Relaxed surfaces of CN (R-3m)

Miller indices refer to the conventional cell with roughly a = 7.1 Å, c = 9.9 Å. A slab's termination, or an adsorbate's site, needn't be the most stable one. Unless it was free, the lattice is the bulk crystal's, which may come from another functional.

A (0001) slab (24 C and 24 N atoms), relaxed in r2SCAN:
48
Lattice="7.07 0 0 -3.535 6.1228 0 0 0 22.6235" pbc="T T F"
C 3.535 0.748 6.525
N 2.351 1.358 6.524
N 4.719 1.358 6.524
N 0 2.715 6.548
C 2.416 2.687 6.525
C 4.654 2.687 6.525
C -1.117 3.437 6.549
C 1.117 3.437 6.549
N 3.535 3.408 6.524
N -1.183 4.765 6.548
N 1.183 4.765 6.548
C 0 5.372 6.549
C 1.118 0.646 9.7
C 5.952 0.646 9.7
N 3.535 0.675 9.747
N 0 1.366 9.7
C 2.416 1.395 9.748
C 4.653 1.395 9.748
N 2.352 2.724 9.747
N 4.718 2.724 9.747
C 3.535 3.332 9.748
C 3.535 4.831 9.7
N -2.352 5.44 9.7
N 2.352 5.44 9.7
N 1.183 0.683 12.923
N 5.887 0.683 12.923
C 0 1.291 12.924
C 0 2.79 12.876
N -1.183 3.399 12.877
N 1.183 3.399 12.877
C -1.119 4.728 12.876
C 1.119 4.728 12.876
N 3.535 4.756 12.923
N 0 5.448 12.877
C -2.417 5.477 12.924
C 2.417 5.477 12.924
C 3.535 0.751 16.075
N 2.352 1.358 16.076
N 4.718 1.358 16.076
N 0 2.715 16.099
C 2.418 2.686 16.075
C 4.652 2.686 16.075
C -1.119 3.436 16.099
C 1.119 3.436 16.099
N 3.535 3.407 16.076
N -1.184 4.765 16.099
N 1.184 4.765 16.099
C 0 5.374 16.099
